Relaxed structures: C2/m NbAs2(20-1) on R-3m CaCN2(01-12)

5 cells of NbAs2(20-1) on 6 of CaCN2(01-12), with [1-12] along [2-1-10]; the film is strained by +4.3% and −2.8% in the plane and −0.2% along its normal. The learned potential PET-MAD placed the film on the substrate, for up to three pairs of terminations. DFT then relaxed up to 6 Å on each side of the interface, with the rest of the substrate held and the rest of the film rigid, and the same atoms of each slab alone.

The interface (60 As, 42 C, 42 Ca, 84 N and 30 Nb atoms), relaxed in r2SCAN+rVV10:
258
Lattice="-7.3338 0 0 -3.6669 -16.1367 0 0 0 46.08" pbc="T T F"
N -9.165 -14.455 6.791
N -5.499 -14.455 6.791
N -9.165 -9.076 6.791
N -5.499 -9.076 6.791
N -5.499 -3.697 6.791
N -1.832 -3.697 6.791
C -9.165 -15.615 7.156
C -5.498 -15.615 7.156
Ca -7.33 -12.988 7.233
Ca -3.663 -12.988 7.233
C -9.165 -10.236 7.156
C -5.498 -10.236 7.156
Ca -7.33 -7.609 7.233
Ca -3.663 -7.609 7.233
C -5.498 -4.857 7.156
C -1.831 -4.857 7.156
Ca -7.33 -2.231 7.233
Ca -3.663 -2.231 7.233
N -9.164 -11.412 7.546
N -5.497 -11.412 7.546
N -5.497 -6.034 7.546
N -1.83 -6.034 7.546
N -5.497 -0.655 7.546
N -1.83 -0.655 7.546
N -7.334 -13.171 9.633
N -3.667 -13.171 9.633
N -7.334 -7.792 9.633
N -3.667 -7.792 9.633
N -7.334 -2.413 9.633
N -3.667 -2.413 9.633
C -7.334 -14.306 10.094
C -3.667 -14.306 10.094
Ca -9.165 -11.613 10.053
Ca -5.499 -11.613 10.053
C -7.334 -8.927 10.094
C -3.667 -8.927 10.094
Ca -5.499 -6.234 10.053
Ca -1.832 -6.234 10.053
C -7.334 -3.548 10.094
C -3.667 -3.548 10.094
Ca -5.499 -0.855 10.053
Ca -1.832 -0.855 10.053
N -7.333 -15.441 10.555
N -3.666 -15.441 10.555
N -7.333 -10.062 10.555
N -3.666 -10.062 10.555
N -7.333 -4.683 10.555
N -3.666 -4.683 10.555
N -9.167 -11.937 12.513
N -5.5 -11.937 12.513
N -5.5 -6.558 12.513
N -1.833 -6.558 12.513
N -5.5 -1.179 12.513
N -1.833 -1.179 12.513
Ca -7.334 -15.757 12.998
Ca -3.667 -15.757 12.998
C -9.167 -13.068 12.998
C -5.5 -13.068 12.998
Ca -7.334 -10.379 12.998
Ca -3.667 -10.379 12.998
C -5.5 -7.689 12.998
C -1.833 -7.689 12.998
Ca -7.334 -5 12.998
Ca -3.667 -5 12.998
C -5.5 -2.31 12.998
C -1.833 -2.31 12.998
N -9.167 -14.199 13.482
N -5.5 -14.199 13.482
N -9.167 -8.82 13.482
N -5.5 -8.82 13.482
N -5.5 -3.441 13.482
N -1.833 -3.441 13.482
N -7.334 -16.066 15.433
N -3.667 -16.066 15.433
N -7.334 -10.687 15.433
N -3.667 -10.687 15.433
N -7.334 -5.308 15.433
N -3.667 -5.308 15.433
Ca -9.167 -14.508 15.917
Ca -5.5 -14.508 15.917
C -7.334 -11.818 15.917
C -3.667 -11.818 15.917
Ca -9.167 -9.129 15.917
Ca -5.5 -9.129 15.917
C -7.334 -6.439 15.917
C -3.667 -6.439 15.917
Ca -5.5 -3.75 15.917
Ca -1.833 -3.75 15.917
C -7.334 -1.06 15.917
C -3.667 -1.06 15.917
N -7.334 -12.949 16.401
N -3.667 -12.949 16.401
N -7.334 -7.57 16.401
N -3.667 -7.57 16.401
N -7.334 -2.191 16.401
N -3.667 -2.191 16.401
N -9.167 -14.816 18.352
N -5.5 -14.816 18.352
N -9.167 -9.437 18.352
N -5.5 -9.437 18.352
N -5.5 -4.058 18.352
N -1.833 -4.058 18.352
C -9.167 -15.947 18.836
C -5.5 -15.947 18.836
Ca -7.334 -13.258 18.836
Ca -3.667 -13.258 18.836
C -9.167 -10.568 18.836
C -5.5 -10.568 18.836
Ca -7.334 -7.879 18.836
Ca -3.667 -7.879 18.836
C -5.5 -5.189 18.836
C -1.833 -5.189 18.836
Ca -7.334 -2.5 18.836
Ca -3.667 -2.5 18.836
N -9.167 -11.699 19.32
N -5.5 -11.699 19.32
N -5.5 -6.32 19.32
N -1.834 -6.32 19.32
N -5.5 -0.941 19.32
N -1.833 -0.941 19.32
N -7.301 -13.574 21.279
N -3.604 -13.548 21.267
N -7.359 -8.175 21.278
N -3.659 -8.141 21.285
N -7.392 -2.766 21.263
N -3.675 -2.809 21.292
Ca -9.105 -11.971 21.707
Ca -5.455 -12.011 21.73
C -7.303 -9.315 21.734
C -3.637 -9.298 21.696
Ca -1.83 -6.551 21.734
C -7.332 -3.898 21.733
C -7.378 -14.693 21.78
C -3.627 -14.674 21.757
Ca -5.521 -6.636 21.782
C -3.715 -3.938 21.779
Ca -5.534 -1.268 21.768
Ca -1.874 -1.192 21.763
N -3.62 -10.454 22.106
N -3.65 -15.798 22.248
N -7.244 -10.456 22.182
N -7.271 -5.029 22.204
N -7.453 -15.812 22.279
N -3.756 -5.068 22.256
N -1.745 -6.805 24.127
N -9.06 -12.313 24.153
N -5.369 -12.173 24.169
N -5.638 -1.557 24.18
N -1.861 -1.39 24.194
N -5.574 -6.838 24.333
C -9.046 -8.016 24.371
C -1.925 -2.612 24.399
C -5.487 -13.366 24.46
Ca -3.591 -10.582 24.521
N -9.024 -9.208 24.586
Ca -7.405 -5.196 24.635
N -1.986 -3.805 24.584
Ca -7.376 -16.131 24.716
Ca -3.77 -16.023 24.655
N -5.601 -14.546 24.737
Ca -7.205 -10.647 24.653
C -5.49 -7.996 24.744
Ca -3.573 -5.483 24.692
C -9.091 -13.32 24.809
C -6.003 -2.413 24.982
N -5.397 -9.154 25.135
N -9.131 -14.386 25.471
N -6.396 -3.252 25.791
As -3.552 -7.54 27.346
As -9.534 -14.14 27.435
As -2.816 -10.825 27.366
As -4.195 -4.414 27.393
As -4.946 -1.052 27.371
As -6.642 -11.704 27.537
As -8.128 -5.309 27.616
As -1.521 -1.964 27.632
As -5.888 -14.938 27.737
As -7.412 -8.406 27.651
Nb -6.528 -3.189 28.05
Nb -5.103 -9.598 28.173
Nb -4.383 -12.832 28.266
Nb -5.793 -6.397 28.312
Nb -7.281 -0.002 28.339
Nb -8.835 -12.192 29.233
Nb -3.727 -2.536 29.246
Nb -8.098 -15.431 29.291
Nb -2.267 -8.98 29.257
Nb -2.959 -5.761 29.313
As -1.339 -3.703 29.741
As -7.225 -10.13 29.764
As -7.942 -6.91 29.823
As -2.092 -0.489 29.85
As -6.492 -13.33 29.85
As -10.426 -14.253 30.128
As -3.832 -11.025 30.118
As -4.562 -7.829 30.139
As -5.281 -4.567 30.126
As -5.996 -1.383 30.133
As -8.391 -15.508 32.001
As -9.126 -12.27 31.986
As -2.519 -9.048 31.998
As -3.255 -5.818 32.003
As -3.986 -2.596 32.002
As -5.734 -13.19 32.241
As -6.468 -9.962 32.241
As -7.201 -6.735 32.241
As -7.934 -3.507 32.241
As -1.334 -0.28 32.241
Nb -3.388 -14.344 32.834
Nb -4.121 -11.116 32.834
Nb -4.854 -7.889 32.834
Nb -5.588 -4.662 32.834
Nb -6.321 -1.434 32.834
Nb -7.835 -13.669 33.915
Nb -8.568 -10.441 33.915
Nb -1.968 -7.214 33.915
Nb -2.701 -3.987 33.915
Nb -3.434 -0.759 33.915
As -5.488 -14.83 34.505
As -6.221 -11.603 34.505
As -6.955 -8.375 34.505
As -7.688 -5.148 34.505
As -1.088 -1.921 34.505
As -9.458 -15.743 34.742
As -2.858 -12.516 34.742
As -3.591 -9.288 34.742
As -4.324 -6.061 34.742
As -5.058 -2.834 34.742
As -8.118 -13.74 36.591
As -8.851 -10.512 36.591
As -2.251 -7.285 36.591
As -2.985 -4.058 36.591
As -3.718 -0.83 36.591
As -4.753 -14.659 36.915
As -5.486 -11.431 36.915
As -6.219 -8.204 36.915
As -6.953 -4.977 36.915
As -7.686 -1.749 36.915
Nb -9.726 -15.813 37.467
Nb -3.126 -12.585 37.467
Nb -3.859 -9.358 37.467
Nb -4.592 -6.131 37.467
Nb -5.326 -2.903 37.467
Nb -6.88 -15.155 38.47
Nb -7.614 -11.927 38.47
Nb -8.347 -8.7 38.47
Nb -1.747 -5.473 38.47
Nb -2.48 -2.245 38.47
As -5.311 -13.098 39.068
As -6.044 -9.87 39.068
As -6.777 -6.643 39.068
As -7.511 -3.416 39.068
As -0.91 -0.188 39.068
As -9.097 -13.97 39.358
As -2.497 -10.743 39.358
As -3.23 -7.516 39.358
As -3.963 -4.288 39.358
As -4.697 -1.061 39.358

The strained slab of C2/m NbAs2(20-1) alone (60 As and 30 Nb atoms), relaxed in r2SCAN+rVV10:
90
Lattice="-7.3338 0 0 -3.6669 -16.1367 0 0 0 25.6" pbc="T T F"
As -9.444 -14.012 6.781
As -2.844 -10.785 6.781
As -3.577 -7.558 6.782
As -4.311 -4.331 6.782
As -5.044 -1.103 6.782
As -5.9 -14.873 7.071
As -6.633 -11.646 7.07
As -7.367 -8.419 7.071
As -8.1 -5.191 7.07
As -1.5 -1.964 7.07
Nb -10.933 -16.054 7.703
Nb -4.333 -12.827 7.703
Nb -5.067 -9.6 7.704
Nb -5.8 -6.373 7.704
Nb -6.533 -3.145 7.704
Nb -8.127 -15.401 8.69
Nb -8.861 -12.174 8.69
Nb -2.261 -8.947 8.69
Nb -2.994 -5.72 8.69
Nb -3.727 -2.492 8.69
As -6.493 -13.334 9.201
As -7.227 -10.107 9.201
As -7.96 -6.88 9.201
As -1.359 -3.652 9.201
As -2.092 -0.425 9.201
As -10.414 -14.23 9.571
As -3.814 -11.004 9.571
As -4.547 -7.776 9.571
As -5.28 -4.548 9.571
As -6.014 -1.321 9.571
As -8.379 -15.467 11.428
As -9.112 -12.239 11.428
As -2.512 -9.012 11.428
As -3.245 -5.785 11.428
As -3.978 -2.557 11.428
As -5.728 -13.155 11.673
As -6.461 -9.928 11.673
As -7.195 -6.7 11.673
As -7.928 -3.473 11.673
As -1.328 -0.246 11.673
Nb -3.381 -14.309 12.266
Nb -4.115 -11.082 12.266
Nb -4.848 -7.854 12.266
Nb -5.581 -4.627 12.266
Nb -6.315 -1.4 12.266
Nb -7.828 -13.634 13.347
Nb -8.562 -10.407 13.347
Nb -1.961 -7.18 13.347
Nb -2.695 -3.952 13.347
Nb -3.428 -0.725 13.347
As -5.482 -14.796 13.937
As -6.215 -11.568 13.937
As -6.949 -8.341 13.937
As -7.682 -5.114 13.937
As -1.081 -1.886 13.937
As -9.452 -15.709 14.174
As -2.851 -12.481 14.174
As -3.585 -9.254 14.174
As -4.318 -6.027 14.174
As -5.051 -2.799 14.174
As -8.112 -13.705 16.023
As -8.845 -10.478 16.023
As -2.245 -7.251 16.023
As -2.978 -4.023 16.023
As -3.712 -0.796 16.023
As -4.746 -14.624 16.348
As -5.48 -11.397 16.348
As -6.213 -8.169 16.348
As -6.947 -4.942 16.348
As -7.68 -1.715 16.348
Nb -9.72 -15.778 16.899
Nb -3.119 -12.551 16.899
Nb -3.853 -9.324 16.899
Nb -4.586 -6.096 16.899
Nb -5.32 -2.869 16.899
Nb -6.874 -15.12 17.902
Nb -7.608 -11.893 17.902
Nb -8.341 -8.666 17.902
Nb -1.74 -5.438 17.902
Nb -2.474 -2.211 17.902
As -5.304 -13.063 18.5
As -6.038 -9.836 18.5
As -6.771 -6.609 18.5
As -7.504 -3.381 18.5
As -0.904 -0.154 18.5
As -9.091 -13.936 18.79
As -2.49 -10.709 18.79
As -3.224 -7.481 18.79
As -3.957 -4.254 18.79
As -4.69 -1.027 18.79
